Computed properties of Li3VSe2Te2 (Cmm2)

Li3VSe2Te2 was derived from Ag3NbSe2Te2 (Cmm2; itself a constructed crystal) by replacing Ag by Li, then replacing Nb by V.

Method
We optimised the atoms and lattice with plane-wave HSE06 in our DFT code, keeping the symmetry. For comparison we relaxed it with r2SCAN (our DFT code) and the machine-learned potential MACE-MPA-0.

Computing times, on virtual CPUs of a shared AMD EPYC server
Method | k-points | One run
HSE06 (our DFT code) | 4×4×4 | 96 s on 2 CPUs
r2SCAN (our DFT code) | 4×4×4 | 61 s on 1 CPU
LAK (VASP) | 4×4×4 | not given
HISS (our DFT code) | 3×3×3 | 1.9 min on 1 CPU
MACE-MPA-0 | n/a | under 1 s on 1 CPU
PBEsol+DMFT (w2dynamics) | 6×6×6 | not given
One run is the wall time to compute the 8-atom cell from scratch, at fixed geometry with those k-points, plus any analysis of its bands, orbitals and charges, which differs between methods. Semilocal runs correct the energies, forces and stresses of HISS (our DFT code) for a coarse k-mesh, and a single run's time leaves them out. DMFT's k-points and times are for primitive cells, which can have fewer atoms, and one run covers its bands and all the iterations of its loop.

Spin-orbit coupling is left out of the properties listed below, though the crystal holds Te.

Structure
The crystal is orthorhombic (Cmm2). Its primitive cell in JSON:
{"lattice_angstrom": [[4.313, -4.7098, 0.0], [4.313, 4.7098, 0.0], [0.0, 0.0, 6.3962]], "species": ["Se", "Se", "V", "Li", "Li", "Li", "Te", "Te"], "fractional": [[0.8041, 0.1959, 0.706], [0.1959, 0.8041, 0.706], [0.0, 0.0, 0.5002], [0.0, 0.0, 0.9842], [0.0, 0.5, 0.5079], [0.5, 0.0, 0.5079], [0.2369, 0.2369, 0.2768], [0.7631, 0.7631, 0.2768]]}

Stability
At 0 K, HSE06 finds no imaginary vibration at the zone centre, though PBEsol in our DFT code finds a vibration that is very soft or unstable.

Properties
Band gap (eV): HSE06 gives 1.99, r2SCAN gives 1.27
Formation energy (eV/atom): HSE06 gives −0.916, r2SCAN gives −0.930, MACE-MPA-0 gives −0.834
Volume per atom (Å³): HSE06 gives 32.48, r2SCAN gives 32.15, MACE-MPA-0 gives 33.27
Bulk modulus (GPa): MACE-MPA-0 gives 11

In HSE06 the gap is indirect. GAM in the program VASP disagrees on the formation energy, giving −0.563 eV/atom. Dynamical mean-field theory (PBEsol+DMFT in w2dynamics; U = 4.9 eV and J = 0.64 eV on V d; a static U of 3 eV on Se p and 2 eV on Te p) describes the paramagnet at 600 K. Such results depend on U and J, and a gap is typically 0.6 eV off. The paramagnet is an insulator, whose states are 3% V d just below the gap and 68% just above. It has a gap of about 1.0 eV and no large unscreened d moment.